Relaxed structures from a DFT study of these cases:
- the reaction RuCl2* + PMe3(g) → RuCl2(PMe3)* at the added Ru atom (originally bonded to 3 Ru) on Ru(0001) with an adatom
- the etch reaction Ru(s) + 2 HCl(g) + PMe3(g) → RuCl2(PMe3)(g) + H2(g) of bulk Ru (P63/mmc)
- the reaction Ru* + 2 HCl(g) + PMe3(g) → RuCl2(PMe3)(g) + H2(g) at the added Ru atom (originally bonded to 3 Ru) on Ru(0001) with an adatom
- the added Ru atom (originally bonded to 3 Ru) carrying 2 Cl and 1 PMe3 on Ru(0001) with an adatom
- the added Ru atom (originally bonded to 3 Ru) carrying 2 Cl on Ru(0001) with an adatom
- the reaction RuCl2(PMe3)* → RuCl2(PMe3)(g) at the added Ru atom (originally bonded to 3 Ru) on Ru(0001) with an adatom

They can include metastable forms and reference structures, such as a clean host or a free molecule. Learned potentials proposed many of the starting structures, and made any amorphous part.

A slab (C3Cl2H9PRu76), relaxed in r2SCAN+rVV10 with the first 25 atoms held:
91
Lattice="13.485 0 0 6.7425 11.6784 0 0 0 25" pbc="T T F"
Ru 0 0 6
Ru 2.697 0 6
Ru 5.394 0 6
Ru 8.091 0 6
Ru 10.788 0 6
Ru 1.349 2.336 6
Ru 4.045 2.336 6
Ru 6.742 2.336 6
Ru 9.44 2.336 6
Ru 12.137 2.336 6
Ru 2.697 4.671 6
Ru 5.394 4.671 6
Ru 8.091 4.671 6
Ru 10.788 4.671 6
Ru 13.485 4.671 6
Ru 4.045 7.007 6
Ru 6.742 7.007 6
Ru 9.44 7.007 6
Ru 12.137 7.007 6
Ru 14.834 7.007 6
Ru 5.394 9.343 6
Ru 8.091 9.343 6
Ru 10.788 9.343 6
Ru 13.485 9.343 6
Ru 16.182 9.343 6
Ru 8.09 1.554 8.05
Ru 12.149 3.883 8.03
Ru 5.389 6.229 8.046
Ru 16.184 6.229 8.05
Ru 9.438 8.583 8.025
Ru 17.531 8.565 8.048
Ru 8.09 10.901 8.049
Ru 18.879 10.901 8.05
Ru 2.694 1.556 8.057
Ru 5.393 1.557 8.054
Ru 10.788 1.556 8.051
Ru 13.484 1.556 8.051
Ru 4.05 3.889 8.051
Ru 6.749 3.898 8.055
Ru 9.441 3.882 8.058
Ru 14.835 3.885 8.061
Ru 8.077 6.233 8.052
Ru 10.781 6.231 8.06
Ru 13.491 6.226 8.056
Ru 6.739 8.568 8.05
Ru 12.133 8.571 8.068
Ru 14.837 8.566 8.058
Ru 10.788 10.901 8.06
Ru 13.484 10.897 8.051
Ru 16.18 10.901 8.051
Ru 2.681 0.019 10.104
Ru 5.407 0.017 10.104
Ru 8.093 -0.001 10.107
Ru 13.481 -0.001 10.106
Ru 1.348 2.317 10.106
Ru 4.047 2.336 10.103
Ru 6.743 2.335 10.102
Ru 9.431 2.307 10.106
Ru 12.13 2.33 10.099
Ru 10.772 4.539 10.135
Ru 2.735 4.665 10.1
Ru 5.394 4.673 10.104
Ru 8.112 4.68 10.139
Ru 13.5 4.669 10.127
Ru 4.046 7.01 10.104
Ru 6.71 7.01 10.101
Ru 12.248 7.042 10.122
Ru 14.87 7.01 10.094
Ru 9.295 7.07 10.11
Ru 8.069 9.34 10.093
Ru 10.785 9.33 10.148
Ru 18.872 9.347 10.101
Ru 13.507 9.363 10.099
Ru 16.2 9.352 10.101
Ru 17.531 11.676 10.101
Ru 10.4 6.109 11.907
Cl 12.969 5.933 12.257
Cl 10.736 8.701 12.515
H 7.813 3.659 13.028
H 6.95 6.399 13.082
P 9.111 5.561 13.728
H 9.33 3.159 13.778
C 8.495 3.856 13.859
C 7.624 6.59 13.919
H 7.912 7.641 13.893
H 7.973 3.705 14.807
H 7.115 6.365 14.859
H 10.877 5.175 15.334
C 9.996 5.816 15.303
H 10.323 6.855 15.364
H 9.351 5.587 16.155

A slab (C3Cl2H9PRu76), relaxed in r2SCAN+rVV10 with the first 25 atoms held:
91
Lattice="13.485 0 0 6.7425 11.6784 0 0 0 25" pbc="T T F"
Ru 0 0 6
Ru 2.697 0 6
Ru 5.394 0 6
Ru 8.091 0 6
Ru 10.788 0 6
Ru 1.349 2.336 6
Ru 4.045 2.336 6
Ru 6.742 2.336 6
Ru 9.44 2.336 6
Ru 12.137 2.336 6
Ru 2.697 4.671 6
Ru 5.394 4.671 6
Ru 8.091 4.671 6
Ru 10.788 4.671 6
Ru 13.485 4.671 6
Ru 4.045 7.007 6
Ru 6.742 7.007 6
Ru 9.44 7.007 6
Ru 12.137 7.007 6
Ru 14.834 7.007 6
Ru 5.394 9.343 6
Ru 8.091 9.343 6
Ru 10.788 9.343 6
Ru 13.485 9.343 6
Ru 16.182 9.343 6
Ru 8.09 1.554 8.049
Ru 12.149 3.883 8.031
Ru 5.388 6.229 8.046
Ru 16.184 6.229 8.05
Ru 9.438 8.583 8.025
Ru 17.531 8.565 8.049
Ru 8.09 10.901 8.049
Ru 18.879 10.901 8.05
Ru 2.694 1.556 8.057
Ru 5.393 1.557 8.055
Ru 10.789 1.556 8.05
Ru 13.484 1.556 8.05
Ru 4.05 3.889 8.052
Ru 6.749 3.897 8.055
Ru 9.442 3.882 8.058
Ru 14.835 3.885 8.061
Ru 8.076 6.233 8.05
Ru 10.781 6.231 8.06
Ru 13.491 6.226 8.056
Ru 6.739 8.568 8.05
Ru 12.133 8.571 8.068
Ru 14.837 8.566 8.058
Ru 10.788 10.901 8.06
Ru 13.484 10.897 8.051
Ru 16.181 10.9 8.051
Ru 2.682 0.018 10.104
Ru 5.407 0.017 10.104
Ru 8.094 0 10.107
Ru 13.481 -0.001 10.106
Ru 1.349 2.317 10.106
Ru 4.047 2.336 10.104
Ru 6.744 2.335 10.103
Ru 9.431 2.307 10.105
Ru 12.13 2.33 10.099
Ru 10.773 4.538 10.138
Ru 2.735 4.664 10.1
Ru 5.394 4.674 10.105
Ru 8.112 4.681 10.137
Ru 13.5 4.667 10.126
Ru 4.047 7.01 10.105
Ru 6.71 7.01 10.1
Ru 12.25 7.043 10.122
Ru 14.869 7.011 10.094
Ru 9.293 7.07 10.11
Ru 8.069 9.341 10.094
Ru 10.786 9.33 10.148
Ru 18.872 9.347 10.102
Ru 13.507 9.363 10.099
Ru 16.201 9.352 10.101
Ru 17.53 11.677 10.101
Ru 10.401 6.116 11.905
Cl 12.988 5.93 12.253
Cl 10.762 8.691 12.515
H 7.717 3.748 13.027
H 6.948 6.491 13.11
P 9.096 5.594 13.724
H 9.216 3.181 13.771
C 8.413 3.914 13.854
C 7.645 6.671 13.932
H 7.962 7.714 13.892
H 7.89 3.786 14.805
H 7.147 6.469 14.883
H 10.86 5.127 15.308
C 10.006 5.804 15.292
H 10.376 6.828 15.354
H 9.362 5.596 16.15

A slab (C3Cl2H9PRu76), relaxed in r2SCAN+rVV10 with the first 25 atoms held:
91
Lattice="13.485 0 0 6.7425 11.6784 0 0 0 25" pbc="T T F"
Ru 0 0 6
Ru 2.697 0 6
Ru 5.394 0 6
Ru 8.091 0 6
Ru 10.788 0 6
Ru 1.349 2.336 6
Ru 4.045 2.336 6
Ru 6.742 2.336 6
Ru 9.44 2.336 6
Ru 12.137 2.336 6
Ru 2.697 4.671 6
Ru 5.394 4.671 6
Ru 8.091 4.671 6
Ru 10.788 4.671 6
Ru 13.485 4.671 6
Ru 4.045 7.007 6
Ru 6.742 7.007 6
Ru 9.44 7.007 6
Ru 12.137 7.007 6
Ru 14.834 7.007 6
Ru 5.394 9.343 6
Ru 8.091 9.343 6
Ru 10.788 9.343 6
Ru 13.485 9.343 6
Ru 16.182 9.343 6
Ru 10.788 1.559 8.05
Ru 5.391 6.232 8.047
Ru 8.078 6.227 8.028
Ru 10.784 6.229 8.045
Ru 13.506 6.224 8.018
Ru 16.188 6.232 8.046
Ru 8.09 10.9 8.047
Ru 13.488 10.902 8.049
Ru 16.182 10.902 8.049
Ru 2.697 1.559 8.058
Ru 5.394 1.557 8.055
Ru 8.093 1.562 8.051
Ru 13.485 1.559 8.052
Ru 4.041 3.894 8.052
Ru 6.744 3.896 8.057
Ru 9.437 3.898 8.062
Ru 12.132 3.894 8.055
Ru 14.834 3.899 8.071
Ru 6.741 8.566 8.052
Ru 9.441 8.563 8.066
Ru 12.14 8.573 8.075
Ru 14.837 8.57 8.053
Ru 17.534 8.566 8.051
Ru 10.789 10.895 8.057
Ru 18.88 10.901 8.051
Ru 2.683 0.028 10.098
Ru 5.402 0.015 10.102
Ru 8.099 0.015 10.104
Ru 13.481 0.007 10.105
Ru 1.36 2.321 10.107
Ru 4.046 2.341 10.104
Ru 6.741 2.336 10.105
Ru 9.431 2.321 10.101
Ru 12.133 2.311 10.094
Ru 10.785 4.649 10.14
Ru 2.712 4.685 10.107
Ru 5.387 4.676 10.105
Ru 8.064 4.666 10.107
Ru 13.474 4.68 10.123
Ru 4.055 7.011 10.107
Ru 6.726 7.007 10.096
Ru 9.332 7.016 10.147
Ru 14.842 7.019 10.089
Ru 12.262 7.054 10.094
Ru 8.058 9.342 10.1
Ru 16.189 9.346 10.101
Ru 18.874 9.349 10.106
Ru 13.522 9.366 10.109
Ru 17.53 11.674 10.1
Ru 10.8 9.369 10.178
Ru 10.618 7.01 12.097
Cl 12.052 4.989 12.27
Cl 10.388 9.254 12.598
H 8.048 4.386 12.812
H 7.165 7.034 13.19
H 9.575 3.789 13.474
C 8.74 4.464 13.658
P 9.326 6.179 13.798
C 7.799 7.124 14.075
H 8.037 8.178 14.218
H 8.216 4.165 14.569
H 7.263 6.742 14.947
H 11.054 5.579 15.375
C 10.158 6.199 15.421
H 10.456 7.22 15.662
H 9.498 5.82 16.204

A molecule (C3Cl2H9PRu, net moment 2 μB), relaxed in r2SCAN+rVV10:
16
C3Cl2H9PRu
Ru -0.183 -2.056 1.189
Cl -0.611 -1.244 3.269
Cl 0.21 -3.322 -0.671
P -0.022 -0.164 0.132
C 1.589 0.064 -0.68
C -1.22 -0.001 -1.225
C -0.244 1.357 1.097
H 1.758 -0.765 -1.366
H 1.609 1.009 -1.227
H 2.38 0.067 0.069
H -2.234 -0.042 -0.826
H -1.083 -0.83 -1.918
H -1.079 0.948 -1.747
H -0.137 2.231 0.452
H -1.231 1.354 1.558
H 0.497 1.392 1.895

A molecule (C3Cl2H9PRu, net moment 2 μB), relaxed in r2SCAN+rVV10:
16
C3Cl2H9PRu
Ru -0.588 0.854 -2.144
Cl 1.13 2.359 -2.163
Cl -2.416 -0.43 -2.567
P -0.074 0.051 -0.191
C 1.62 -0.6 -0.106
C -0.125 1.304 1.126
C -1.097 -1.303 0.453
H 2.316 0.196 -0.365
H 1.738 -1.414 -0.822
H 1.836 -0.973 0.898
H 0.176 0.868 2.081
H 0.548 2.118 0.861
H -1.136 1.7 1.217
H -2.134 -0.976 0.517
H -0.74 -1.607 1.439
H -1.055 -2.148 -0.233

A molecule (C3Cl2H9PRu), relaxed in r2SCAN+rVV10:
16
C3Cl2H9PRu
Ru 2.063 -0.926 -0.706
Cl 1.183 -2.847 -1.382
Cl 2.663 0.843 -1.901
P 0.234 -0.087 0.047
C -0.659 -1.119 1.251
C 0.401 1.521 0.883
C -0.997 0.226 -1.251
H -0.032 -1.296 2.124
H -0.891 -2.078 0.789
H -1.582 -0.627 1.564
H -0.576 1.882 1.212
H 0.842 2.235 0.188
H 1.058 1.424 1.746
H -1.911 0.651 -0.832
H -1.224 -0.714 -1.754
H -0.571 0.914 -1.98
